Relaxed structures from a DFT study of an adlayer of atomic Zn on Cu(111)

They can include metastable forms and reference structures, such as a clean host or a free molecule. Learned potentials proposed many of the starting structures, and made any amorphous part.

A slab (Cu64Zn8), relaxed in rev-vdW-DF2 with the first 32 atoms held:
72
Lattice="10.2041 0 0 -5.102 8.837 0 0 0 22.5" pbc="T T F"
Cu 1.276 0.736 6
Cu 3.826 0.736 6
Cu 6.378 0.736 6
Cu 8.929 0.736 6
Cu 0 2.946 6
Cu 2.551 2.946 6
Cu 5.102 2.946 6
Cu 7.653 2.946 6
Cu -1.276 5.155 6
Cu 1.275 5.155 6
Cu 3.826 5.155 6
Cu 6.378 5.155 6
Cu -2.551 7.364 6
Cu 0 7.364 6
Cu 2.551 7.364 6
Cu 5.102 7.364 6
Cu 0 0 8.083
Cu 2.551 0 8.083
Cu 5.102 0 8.083
Cu 7.653 0 8.083
Cu -1.276 2.209 8.083
Cu 1.275 2.209 8.083
Cu 3.826 2.209 8.083
Cu 6.378 2.209 8.083
Cu -2.551 4.418 8.083
Cu 0 4.418 8.083
Cu 2.551 4.418 8.083
Cu 5.102 4.418 8.083
Cu -3.827 6.628 8.083
Cu -1.276 6.628 8.083
Cu 1.276 6.628 8.083
Cu 3.826 6.628 8.083
Cu 2.528 1.48 10.127
Cu 1.244 3.708 10.141
Cu 3.814 3.703 10.14
Cu -0.015 1.493 10.169
Cu 5.07 1.491 10.169
Cu 7.625 1.485 10.168
Cu -1.307 3.693 10.161
Cu 6.357 3.697 10.157
Cu -2.576 5.908 10.166
Cu -0.024 5.906 10.157
Cu 2.529 5.897 10.16
Cu 5.078 5.905 10.156
Cu -3.856 8.115 10.159
Cu -1.299 8.114 10.152
Cu 1.252 8.122 10.156
Cu 3.803 8.116 10.155
Cu 2.514 2.968 12.14
Cu 1.254 0.728 12.233
Cu 3.769 0.728 12.234
Cu 8.887 0.777 12.23
Cu -0.062 3.001 12.232
Cu 5.093 2.996 12.245
Cu -1.33 5.181 12.241
Cu 1.207 5.19 12.245
Cu 3.815 5.188 12.247
Cu 6.348 5.18 12.245
Cu -2.596 7.376 12.243
Cu -0.064 7.372 12.241
Cu 2.504 7.377 12.205
Cu 5.07 7.376 12.233
Cu 6.341 0.769 12.251
Cu 7.614 2.973 12.269
Zn -0.103 1.546 14.323
Zn 1.151 3.776 14.337
Zn 3.785 8.183 14.322
Zn 2.526 1.435 14.358
Zn 5.143 1.546 14.367
Zn 3.945 3.798 14.383
Zn 2.534 5.936 14.392
Zn 1.16 8.129 14.361

A slab (Cu64Zn8), relaxed in rev-vdW-DF2 with the first 32 atoms held:
72
Lattice="10.2041 0 0 -5.102 8.837 0 0 0 22.5" pbc="T T F"
Cu 1.276 0.736 6
Cu 3.826 0.736 6
Cu 6.378 0.736 6
Cu 8.929 0.736 6
Cu 0 2.946 6
Cu 2.551 2.946 6
Cu 5.102 2.946 6
Cu 7.653 2.946 6
Cu -1.276 5.155 6
Cu 1.275 5.155 6
Cu 3.826 5.155 6
Cu 6.378 5.155 6
Cu -2.551 7.364 6
Cu 0 7.364 6
Cu 2.551 7.364 6
Cu 5.102 7.364 6
Cu 0 0 8.083
Cu 2.551 0 8.083
Cu 5.102 0 8.083
Cu 7.653 0 8.083
Cu -1.276 2.209 8.083
Cu 1.275 2.209 8.083
Cu 3.826 2.209 8.083
Cu 6.378 2.209 8.083
Cu -2.551 4.418 8.083
Cu 0 4.418 8.083
Cu 2.551 4.418 8.083
Cu 5.102 4.418 8.083
Cu -3.827 6.628 8.083
Cu -1.276 6.628 8.083
Cu 1.276 6.628 8.083
Cu 3.826 6.628 8.083
Cu 3.806 3.697 10.145
Cu 6.352 3.696 10.149
Cu -0.017 1.488 10.153
Cu 2.526 1.484 10.156
Cu 5.078 1.484 10.159
Cu 7.625 1.488 10.151
Cu -1.3 3.698 10.161
Cu 1.254 3.698 10.153
Cu -2.584 5.903 10.16
Cu -0.012 5.905 10.161
Cu 2.53 5.903 10.155
Cu 5.081 5.9 10.153
Cu -3.85 8.111 10.154
Cu -1.297 8.12 10.16
Cu 1.253 8.116 10.159
Cu 3.805 8.113 10.169
Cu 1.237 0.734 12.232
Cu 8.886 0.789 12.204
Cu -0.048 2.989 12.24
Cu 2.511 2.965 12.204
Cu 5.069 2.97 12.211
Cu 7.633 2.988 12.245
Cu -1.312 5.191 12.229
Cu 3.792 5.179 12.218
Cu -2.579 7.383 12.226
Cu -0.047 7.383 12.248
Cu 2.486 7.364 12.236
Cu 5.089 7.364 12.227
Cu 3.787 0.737 12.254
Cu 6.335 0.74 12.252
Cu 1.214 5.183 12.255
Cu 6.372 5.183 12.258
Zn 1.222 2.185 14.318
Zn 2.433 4.453 14.347
Zn 5.099 8.827 14.323
Zn 3.802 2.13 14.378
Zn 6.381 2.204 14.362
Zn 5.167 4.47 14.386
Zn 3.776 6.631 14.387
Zn 2.412 8.799 14.363

A slab (Cu64Zn10), relaxed in rev-vdW-DF2 with the first 32 atoms held:
74
Lattice="10.2041 0 0 -5.102 8.837 0 0 0 22.5" pbc="T T F"
Cu 1.276 0.736 6
Cu 3.826 0.736 6
Cu 6.378 0.736 6
Cu 8.929 0.736 6
Cu 0 2.946 6
Cu 2.551 2.946 6
Cu 5.102 2.946 6
Cu 7.653 2.946 6
Cu -1.276 5.155 6
Cu 1.275 5.155 6
Cu 3.826 5.155 6
Cu 6.378 5.155 6
Cu -2.551 7.364 6
Cu 0 7.364 6
Cu 2.551 7.364 6
Cu 5.102 7.364 6
Cu 0 0 8.083
Cu 2.551 0 8.083
Cu 5.102 0 8.083
Cu 7.653 0 8.083
Cu -1.276 2.209 8.083
Cu 1.275 2.209 8.083
Cu 3.826 2.209 8.083
Cu 6.378 2.209 8.083
Cu -2.551 4.418 8.083
Cu 0 4.418 8.083
Cu 2.551 4.418 8.083
Cu 5.102 4.418 8.083
Cu -3.827 6.628 8.083
Cu -1.276 6.628 8.083
Cu 1.276 6.628 8.083
Cu 3.826 6.628 8.083
Cu -1.283 3.686 10.134
Cu 6.343 3.69 10.136
Cu -2.575 5.918 10.136
Cu -0.017 1.479 10.165
Cu 2.535 1.482 10.189
Cu 5.079 1.484 10.167
Cu 7.634 1.474 10.159
Cu 1.262 3.694 10.165
Cu 3.799 3.696 10.168
Cu -0.011 5.907 10.159
Cu 2.533 5.898 10.161
Cu 5.072 5.909 10.159
Cu -3.853 8.117 10.168
Cu -1.297 8.115 10.167
Cu 1.253 8.114 10.156
Cu 3.812 8.113 10.161
Cu 6.32 0.752 12.245
Cu 8.915 0.754 12.239
Cu -0.009 2.951 12.242
Cu 7.617 2.982 12.175
Cu -1.326 5.168 12.175
Cu 1.254 5.158 12.239
Cu 6.36 5.165 12.182
Cu -0.042 7.406 12.245
Cu 2.511 7.388 12.215
Cu 1.247 0.764 12.278
Cu 3.787 0.759 12.301
Cu 5.034 2.947 12.259
Cu 2.513 2.957 12.278
Cu 3.773 5.16 12.253
Cu -2.586 7.423 12.259
Cu 5.071 7.409 12.253
Zn -1.22 2.177 14.332
Zn 0.056 4.387 14.332
Zn 7.616 0.028 14.388
Zn 6.215 2.163 14.373
Zn 4.946 4.375 14.37
Zn 1.233 6.646 14.387
Zn 3.793 6.647 14.426
Zn -3.867 6.786 14.37
Zn -1.316 6.792 14.373
Zn 7.611 4.443 14.559

A slab (Cu64Zn10), relaxed in rev-vdW-DF2 with the first 32 atoms held:
74
Lattice="10.2041 0 0 -5.102 8.837 0 0 0 22.5" pbc="T T F"
Cu 1.276 0.736 6
Cu 3.826 0.736 6
Cu 6.378 0.736 6
Cu 8.929 0.736 6
Cu 0 2.946 6
Cu 2.551 2.946 6
Cu 5.102 2.946 6
Cu 7.653 2.946 6
Cu -1.276 5.155 6
Cu 1.275 5.155 6
Cu 3.826 5.155 6
Cu 6.378 5.155 6
Cu -2.551 7.364 6
Cu 0 7.364 6
Cu 2.551 7.364 6
Cu 5.102 7.364 6
Cu 0 0 8.083
Cu 2.551 0 8.083
Cu 5.102 0 8.083
Cu 7.653 0 8.083
Cu -1.276 2.209 8.083
Cu 1.275 2.209 8.083
Cu 3.826 2.209 8.083
Cu 6.378 2.209 8.083
Cu -2.551 4.418 8.083
Cu 0 4.418 8.083
Cu 2.551 4.418 8.083
Cu 5.102 4.418 8.083
Cu -3.827 6.628 8.083
Cu -1.276 6.628 8.083
Cu 1.276 6.628 8.083
Cu 3.826 6.628 8.083
Cu -0.021 5.904 10.149
Cu -0.014 1.48 10.162
Cu 2.529 1.485 10.162
Cu 5.073 1.482 10.152
Cu 7.643 1.479 10.152
Cu -1.296 3.69 10.157
Cu 1.257 3.69 10.153
Cu 3.804 3.695 10.156
Cu 6.355 3.703 10.152
Cu -2.573 5.907 10.163
Cu 2.535 5.904 10.153
Cu 5.081 5.904 10.161
Cu -3.842 8.11 10.185
Cu -1.299 8.112 10.163
Cu 1.258 8.114 10.157
Cu 3.813 8.109 10.162
Cu 6.339 0.766 12.216
Cu -0.033 2.954 12.218
Cu 2.503 2.954 12.231
Cu 5.072 2.963 12.219
Cu 7.608 2.965 12.216
Cu -1.319 5.185 12.22
Cu 1.244 5.173 12.226
Cu 3.796 5.193 12.231
Cu -0.047 7.387 12.22
Cu 2.527 7.389 12.218
Cu 1.238 0.745 12.274
Cu 3.762 0.746 12.263
Cu 8.915 0.745 12.255
Cu 6.337 5.206 12.263
Cu -2.584 7.383 12.292
Cu 5.076 7.393 12.274
Zn 3.612 2.243 14.388
Zn -1.161 2.259 14.353
Zn 1.216 3.582 14.38
Zn -2.507 4.598 14.37
Zn 4.967 4.59 14.388
Zn -0.165 5.987 14.359
Zn 2.608 5.994 14.38
Zn -0.133 8.71 14.37
Zn 2.565 8.714 14.353
Zn 6.342 2.231 14.518

A slab (Cu64Zn10), relaxed in rev-vdW-DF2 with the first 32 atoms held:
74
Lattice="10.2041 0 0 -5.102 8.837 0 0 0 22.5" pbc="T T F"
Cu 1.276 0.736 6
Cu 3.826 0.736 6
Cu 6.378 0.736 6
Cu 8.929 0.736 6
Cu 0 2.946 6
Cu 2.551 2.946 6
Cu 5.102 2.946 6
Cu 7.653 2.946 6
Cu -1.276 5.155 6
Cu 1.275 5.155 6
Cu 3.826 5.155 6
Cu 6.378 5.155 6
Cu -2.551 7.364 6
Cu 0 7.364 6
Cu 2.551 7.364 6
Cu 5.102 7.364 6
Cu 0 0 8.083
Cu 2.551 0 8.083
Cu 5.102 0 8.083
Cu 7.653 0 8.083
Cu -1.276 2.209 8.083
Cu 1.275 2.209 8.083
Cu 3.826 2.209 8.083
Cu 6.378 2.209 8.083
Cu -2.551 4.418 8.083
Cu 0 4.418 8.083
Cu 2.551 4.418 8.083
Cu 5.102 4.418 8.083
Cu -3.827 6.628 8.083
Cu -1.276 6.628 8.083
Cu 1.276 6.628 8.083
Cu 3.826 6.628 8.083
Cu 3.804 3.688 10.142
Cu -0.017 5.9 10.148
Cu 5.08 5.912 10.147
Cu -0.019 1.471 10.175
Cu 2.527 1.483 10.169
Cu 5.087 1.483 10.157
Cu 7.643 1.485 10.168
Cu -1.285 3.695 10.157
Cu 1.257 3.691 10.153
Cu 6.362 3.684 10.16
Cu -2.564 5.908 10.154
Cu 2.533 5.91 10.157
Cu -3.844 8.106 10.164
Cu -1.292 8.113 10.155
Cu 1.259 8.114 10.168
Cu 3.799 8.113 10.165
Cu 3.782 0.766 12.24
Cu 6.36 0.776 12.239
Cu 5.042 2.968 12.238
Cu -1.308 5.167 12.218
Cu 1.24 5.166 12.206
Cu 3.807 5.155 12.201
Cu 6.347 5.178 12.187
Cu -0.038 7.38 12.232
Cu 5.063 7.425 12.245
Cu 1.243 0.751 12.273
Cu 8.891 0.756 12.275
Cu -0.02 2.927 12.251
Cu 2.507 2.945 12.257
Cu 7.657 2.968 12.252
Cu -2.574 7.414 12.255
Cu 2.51 7.397 12.27
Zn 5.096 0.096 14.325
Zn 6.393 2.22 14.335
Zn -0.019 4.365 14.348
Zn 2.535 4.385 14.365
Zn -3.863 6.885 14.361
Zn 3.803 6.889 14.391
Zn -2.565 4.452 14.453
Zn 5.057 4.461 14.475
Zn -1.321 6.748 14.472
Zn 1.284 6.731 14.518

A slab (Cu64Zn10), relaxed in rev-vdW-DF2 with the first 32 atoms held:
74
Lattice="10.2041 0 0 -5.102 8.837 0 0 0 22.5" pbc="T T F"
Cu 1.276 0.736 6
Cu 3.826 0.736 6
Cu 6.378 0.736 6
Cu 8.929 0.736 6
Cu 0 2.946 6
Cu 2.551 2.946 6
Cu 5.102 2.946 6
Cu 7.653 2.946 6
Cu -1.276 5.155 6
Cu 1.275 5.155 6
Cu 3.826 5.155 6
Cu 6.378 5.155 6
Cu -2.551 7.364 6
Cu 0 7.364 6
Cu 2.551 7.364 6
Cu 5.102 7.364 6
Cu 0 0 8.083
Cu 2.551 0 8.083
Cu 5.102 0 8.083
Cu 7.653 0 8.083
Cu -1.276 2.209 8.083
Cu 1.275 2.209 8.083
Cu 3.826 2.209 8.083
Cu 6.378 2.209 8.083
Cu -2.551 4.418 8.083
Cu 0 4.418 8.083
Cu 2.551 4.418 8.083
Cu 5.102 4.418 8.083
Cu -3.827 6.628 8.083
Cu -1.276 6.628 8.083
Cu 1.276 6.628 8.083
Cu 3.826 6.628 8.083
Cu -2.571 5.914 10.143
Cu -0.026 1.476 10.164
Cu 2.527 1.493 10.171
Cu 5.078 1.492 10.154
Cu 7.636 1.485 10.159
Cu -1.296 3.687 10.152
Cu 1.26 3.706 10.159
Cu 3.799 3.699 10.165
Cu 6.352 3.683 10.159
Cu -0.018 5.904 10.159
Cu 2.528 5.905 10.161
Cu 5.072 5.912 10.156
Cu -3.847 8.112 10.167
Cu -1.3 8.119 10.159
Cu 1.252 8.114 10.157
Cu 3.805 8.112 10.155
Cu 3.77 0.78 12.245
Cu 6.335 0.778 12.215
Cu 8.908 0.763 12.249
Cu -0.016 2.935 12.224
Cu -1.324 5.163 12.198
Cu 1.256 5.175 12.245
Cu 3.778 5.166 12.246
Cu 6.35 5.172 12.176
Cu -0.047 7.386 12.24
Cu 2.51 7.394 12.231
Cu 1.245 0.759 12.258
Cu 2.495 2.973 12.28
Cu 5.026 2.962 12.253
Cu 7.645 2.956 12.263
Cu -2.577 7.404 12.274
Cu 5.074 7.418 12.252
Zn 4.966 0.067 14.345
Zn 0.034 4.332 14.264
Zn 7.682 0.1 14.373
Zn 6.285 2.237 14.419
Zn 4.922 4.384 14.377
Zn 3.8 6.672 14.42
Zn -3.865 6.817 14.388
Zn 7.643 4.378 14.454
Zn 1.262 6.6 14.48
Zn -1.333 6.664 14.512

A slab (Cu64Zn12), relaxed in rev-vdW-DF2 with the first 32 atoms held:
76
Lattice="10.2041 0 0 -5.102 8.837 0 0 0 22.5" pbc="T T F"
Cu 1.276 0.736 6
Cu 3.826 0.736 6
Cu 6.378 0.736 6
Cu 8.929 0.736 6
Cu 0 2.946 6
Cu 2.551 2.946 6
Cu 5.102 2.946 6
Cu 7.653 2.946 6
Cu -1.276 5.155 6
Cu 1.275 5.155 6
Cu 3.826 5.155 6
Cu 6.378 5.155 6
Cu -2.551 7.364 6
Cu 0 7.364 6
Cu 2.551 7.364 6
Cu 5.102 7.364 6
Cu 0 0 8.083
Cu 2.551 0 8.083
Cu 5.102 0 8.083
Cu 7.653 0 8.083
Cu -1.276 2.209 8.083
Cu 1.275 2.209 8.083
Cu 3.826 2.209 8.083
Cu 6.378 2.209 8.083
Cu -2.551 4.418 8.083
Cu 0 4.418 8.083
Cu 2.551 4.418 8.083
Cu 5.102 4.418 8.083
Cu -3.827 6.628 8.083
Cu -1.276 6.628 8.083
Cu 1.276 6.628 8.083
Cu 3.826 6.628 8.083
Cu 6.355 3.685 10.145
Cu 5.085 5.907 10.149
Cu -0.013 1.478 10.17
Cu 2.527 1.474 10.169
Cu 5.082 1.488 10.159
Cu 7.644 1.48 10.156
Cu -1.281 3.691 10.16
Cu 1.262 3.697 10.159
Cu 3.812 3.687 10.158
Cu -2.563 5.909 10.153
Cu -0.012 5.9 10.154
Cu 2.54 5.902 10.161
Cu -3.848 8.107 10.169
Cu -1.289 8.111 10.155
Cu 1.264 8.111 10.162
Cu 3.81 8.111 10.175
Cu 3.782 0.762 12.236
Cu 6.347 0.768 12.228
Cu 2.52 2.937 12.236
Cu 7.626 2.98 12.213
Cu -1.306 5.168 12.229
Cu 1.247 5.175 12.235
Cu 3.808 5.16 12.223
Cu 6.361 5.165 12.197
Cu -0.031 7.378 12.234
Cu 1.237 0.747 12.279
Cu 8.908 0.749 12.254
Cu 0.01 2.946 12.26
Cu 5.06 2.956 12.277
Cu -2.576 7.418 12.253
Cu 2.513 7.379 12.266
Cu 5.07 7.391 12.259
Zn 2.543 4.319 14.339
Zn 4.993 0.086 14.359
Zn -1.141 2.151 14.369
Zn -3.841 6.853 14.356
Zn 7.681 0.038 14.482
Zn 6.342 2.226 14.485
Zn 0.014 4.383 14.459
Zn 5.071 4.418 14.501
Zn -1.317 6.713 14.461
Zn 3.842 6.699 14.506
Zn -2.549 4.447 14.56
Zn 1.256 6.658 14.593

A slab (Cu64Zn12), relaxed in rev-vdW-DF2 with the first 32 atoms held:
76
Lattice="10.2041 0 0 -5.102 8.837 0 0 0 22.5" pbc="T T F"
Cu 1.276 0.736 6
Cu 3.826 0.736 6
Cu 6.378 0.736 6
Cu 8.929 0.736 6
Cu 0 2.946 6
Cu 2.551 2.946 6
Cu 5.102 2.946 6
Cu 7.653 2.946 6
Cu -1.276 5.155 6
Cu 1.275 5.155 6
Cu 3.826 5.155 6
Cu 6.378 5.155 6
Cu -2.551 7.364 6
Cu 0 7.364 6
Cu 2.551 7.364 6
Cu 5.102 7.364 6
Cu 0 0 8.083
Cu 2.551 0 8.083
Cu 5.102 0 8.083
Cu 7.653 0 8.083
Cu -1.276 2.209 8.083
Cu 1.275 2.209 8.083
Cu 3.826 2.209 8.083
Cu 6.378 2.209 8.083
Cu -2.551 4.418 8.083
Cu 0 4.418 8.083
Cu 2.551 4.418 8.083
Cu 5.102 4.418 8.083
Cu -3.827 6.628 8.083
Cu -1.276 6.628 8.083
Cu 1.276 6.628 8.083
Cu 3.826 6.628 8.083
Cu -1.292 3.695 10.149
Cu 2.529 5.898 10.13
Cu -0.017 1.483 10.154
Cu 2.542 1.473 10.16
Cu 5.093 1.486 10.171
Cu 7.634 1.488 10.166
Cu 1.266 3.689 10.161
Cu 3.808 3.683 10.161
Cu 6.358 3.689 10.167
Cu -2.567 5.901 10.154
Cu -0.02 5.906 10.16
Cu 5.088 5.906 10.151
Cu -3.847 8.106 10.165
Cu -1.293 8.12 10.165
Cu 1.252 8.114 10.159
Cu 3.816 8.105 10.157
Cu 1.262 0.749 12.236
Cu 8.904 0.736 12.227
Cu -0.032 2.967 12.234
Cu -1.306 5.168 12.236
Cu 1.249 5.175 12.225
Cu 3.786 5.18 12.202
Cu 6.339 5.188 12.223
Cu -2.577 7.409 12.239
Cu 2.52 7.362 12.207
Cu 3.805 0.761 12.274
Cu 6.343 0.756 12.256
Cu 2.517 2.929 12.252
Cu 5.072 2.954 12.259
Cu 7.63 2.965 12.257
Cu -0.064 7.398 12.257
Cu 5.087 7.39 12.281
Zn -2.6 6.026 14.345
Zn 0.047 1.424 14.358
Zn 3.781 3.493 14.36
Zn 1.088 8.186 14.375
Zn 7.566 1.467 14.482
Zn 1.256 3.628 14.46
Zn 6.302 3.641 14.505
Zn 5.078 5.932 14.504
Zn -0.072 5.963 14.461
Zn 3.804 8.119 14.484
Zn -1.316 3.688 14.594
Zn 2.492 5.893 14.557

A slab (Cu64Zn12), relaxed in rev-vdW-DF2 with the first 32 atoms held:
76
Lattice="10.2041 0 0 -5.102 8.837 0 0 0 22.5" pbc="T T F"
Cu 1.276 0.736 6
Cu 3.826 0.736 6
Cu 6.378 0.736 6
Cu 8.929 0.736 6
Cu 0 2.946 6
Cu 2.551 2.946 6
Cu 5.102 2.946 6
Cu 7.653 2.946 6
Cu -1.276 5.155 6
Cu 1.275 5.155 6
Cu 3.826 5.155 6
Cu 6.378 5.155 6
Cu -2.551 7.364 6
Cu 0 7.364 6
Cu 2.551 7.364 6
Cu 5.102 7.364 6
Cu 0 0 8.083
Cu 2.551 0 8.083
Cu 5.102 0 8.083
Cu 7.653 0 8.083
Cu -1.276 2.209 8.083
Cu 1.275 2.209 8.083
Cu 3.826 2.209 8.083
Cu 6.378 2.209 8.083
Cu -2.551 4.418 8.083
Cu 0 4.418 8.083
Cu 2.551 4.418 8.083
Cu 5.102 4.418 8.083
Cu -3.827 6.628 8.083
Cu -1.276 6.628 8.083
Cu 1.276 6.628 8.083
Cu 3.826 6.628 8.083
Cu -0.001 1.472 10.162
Cu 2.551 1.471 10.162
Cu 5.104 1.472 10.162
Cu 7.654 1.474 10.163
Cu -1.274 3.689 10.165
Cu 1.28 3.679 10.159
Cu 3.828 3.683 10.162
Cu 6.375 3.679 10.161
Cu -2.537 5.883 10.162
Cu -0.006 5.886 10.165
Cu 2.552 5.893 10.162
Cu 5.102 5.892 10.16
Cu -3.827 8.1 10.161
Cu -1.274 8.104 10.161
Cu 1.275 8.1 10.163
Cu 3.826 8.101 10.161
Cu 1.257 0.748 12.241
Cu 6.356 0.749 12.241
Cu -0.022 2.967 12.231
Cu 7.636 2.969 12.236
Cu 1.246 5.163 12.231
Cu 3.807 5.165 12.241
Cu 6.367 5.169 12.229
Cu -2.568 7.367 12.229
Cu -0.029 7.367 12.236
Cu 3.805 0.746 12.256
Cu 8.909 0.752 12.253
Cu 2.534 2.955 12.256
Cu 5.084 2.96 12.256
Cu -1.294 5.166 12.317
Cu 2.528 7.374 12.253
Cu 5.079 7.378 12.255
Zn -1.291 2.433 14.398
Zn 1.093 3.788 14.398
Zn 6.538 3.811 14.403
Zn 1.074 6.529 14.397
Zn -3.698 6.553 14.39
Zn -1.308 7.896 14.403
Zn 0.083 0.075 14.465
Zn 7.542 0.064 14.458
Zn 2.42 1.425 14.469
Zn 5.168 1.435 14.462
Zn 3.802 3.82 14.468
Zn 3.804 6.518 14.465

A slab (Cu64Zn12), relaxed in rev-vdW-DF2 with the first 32 atoms held:
76
Lattice="10.2041 0 0 -5.102 8.837 0 0 0 22.5" pbc="T T F"
Cu 1.276 0.736 6
Cu 3.826 0.736 6
Cu 6.378 0.736 6
Cu 8.929 0.736 6
Cu 0 2.946 6
Cu 2.551 2.946 6
Cu 5.102 2.946 6
Cu 7.653 2.946 6
Cu -1.276 5.155 6
Cu 1.275 5.155 6
Cu 3.826 5.155 6
Cu 6.378 5.155 6
Cu -2.551 7.364 6
Cu 0 7.364 6
Cu 2.551 7.364 6
Cu 5.102 7.364 6
Cu 0 0 8.083
Cu 2.551 0 8.083
Cu 5.102 0 8.083
Cu 7.653 0 8.083
Cu -1.276 2.209 8.083
Cu 1.275 2.209 8.083
Cu 3.826 2.209 8.083
Cu 6.378 2.209 8.083
Cu -2.551 4.418 8.083
Cu 0 4.418 8.083
Cu 2.551 4.418 8.083
Cu 5.102 4.418 8.083
Cu -3.827 6.628 8.083
Cu -1.276 6.628 8.083
Cu 1.276 6.628 8.083
Cu 3.826 6.628 8.083
Cu 6.359 3.692 10.131
Cu -0.001 1.476 10.178
Cu 2.536 1.468 10.172
Cu 5.086 1.477 10.159
Cu 7.644 1.474 10.156
Cu -1.279 3.687 10.153
Cu 1.263 3.686 10.167
Cu 3.805 3.688 10.164
Cu -2.574 5.897 10.158
Cu -0.009 5.898 10.158
Cu 2.541 5.896 10.158
Cu 5.087 5.908 10.163
Cu -3.845 8.119 10.172
Cu -1.287 8.101 10.165
Cu 1.263 8.111 10.165
Cu 3.812 8.109 10.169
Cu 6.342 0.762 12.25
Cu 5.084 2.958 12.222
Cu 7.619 2.981 12.198
Cu -1.313 5.176 12.214
Cu 1.252 5.164 12.235
Cu 3.804 5.168 12.238
Cu 6.343 5.154 12.234
Cu -2.594 7.405 12.235
Cu -0.014 7.388 12.248
Cu 2.52 7.388 12.245
Cu 3.796 0.717 12.26
Cu 1.253 0.751 12.328
Cu 8.921 0.765 12.252
Cu 2.509 2.939 12.251
Cu -0.008 2.961 12.271
Cu 5.063 7.408 12.254
Zn 3.707 2.096 14.311
Zn 7.624 0.053 14.417
Zn -1.215 2.211 14.359
Zn 2.474 4.369 14.423
Zn -3.851 6.924 14.371
Zn -1.314 6.99 14.386
Zn 6.306 2.206 14.486
Zn -2.58 4.541 14.524
Zn -0.042 4.462 14.46
Zn 1.204 6.717 14.496
Zn 3.814 6.71 14.472
Zn 5.057 4.453 14.623

A slab (Cu64Zn14), relaxed in rev-vdW-DF2 with the first 32 atoms held:
78
Lattice="10.2041 0 0 -5.102 8.837 0 0 0 22.5" pbc="T T F"
Cu 1.276 0.736 6
Cu 3.826 0.736 6
Cu 6.378 0.736 6
Cu 8.929 0.736 6
Cu 0 2.946 6
Cu 2.551 2.946 6
Cu 5.102 2.946 6
Cu 7.653 2.946 6
Cu -1.276 5.155 6
Cu 1.275 5.155 6
Cu 3.826 5.155 6
Cu 6.378 5.155 6
Cu -2.551 7.364 6
Cu 0 7.364 6
Cu 2.551 7.364 6
Cu 5.102 7.364 6
Cu 0 0 8.083
Cu 2.551 0 8.083
Cu 5.102 0 8.083
Cu 7.653 0 8.083
Cu -1.276 2.209 8.083
Cu 1.275 2.209 8.083
Cu 3.826 2.209 8.083
Cu 6.378 2.209 8.083
Cu -2.551 4.418 8.083
Cu 0 4.418 8.083
Cu 2.551 4.418 8.083
Cu 5.102 4.418 8.083
Cu -3.827 6.628 8.083
Cu -1.276 6.628 8.083
Cu 1.276 6.628 8.083
Cu 3.826 6.628 8.083
Cu 2.536 5.894 10.142
Cu -0.013 1.482 10.161
Cu 2.539 1.483 10.156
Cu 5.087 1.486 10.169
Cu 7.639 1.472 10.165
Cu -1.293 3.683 10.16
Cu 1.256 3.689 10.155
Cu 3.818 3.692 10.161
Cu 6.366 3.685 10.163
Cu -2.564 5.905 10.166
Cu -0.016 5.899 10.151
Cu 5.088 5.897 10.153
Cu -3.836 8.107 10.168
Cu -1.291 8.107 10.17
Cu 1.254 8.105 10.156
Cu 3.817 8.108 10.154
Cu 1.257 0.754 12.246
Cu 3.795 0.754 12.246
Cu 6.348 0.756 12.242
Cu 8.919 0.756 12.244
Cu -0.028 2.955 12.249
Cu 2.533 2.973 12.224
Cu -1.295 5.154 12.223
Cu 1.261 5.173 12.223
Cu 3.8 5.173 12.233
Cu 6.355 5.154 12.232
Cu -0.023 7.361 12.236
Cu 2.531 7.369 12.202
Cu 5.078 7.359 12.239
Cu 5.098 2.949 12.274
Cu 7.637 2.923 12.255
Cu -2.577 7.369 12.272
Zn 5.131 0.09 14.437
Zn 7.638 0.186 14.354
Zn 7.638 4.331 14.357
Zn -0.055 4.401 14.443
Zn 10.156 0.067 14.462
Zn 1.207 2.234 14.45
Zn 3.862 2.235 14.466
Zn 5.115 4.408 14.467
Zn -1.295 6.621 14.504
Zn 6.357 6.632 14.544
Zn 1.27 6.697 14.491
Zn 3.81 6.684 14.535
Zn 2.55 0.027 14.575
Zn 2.524 4.441 14.565
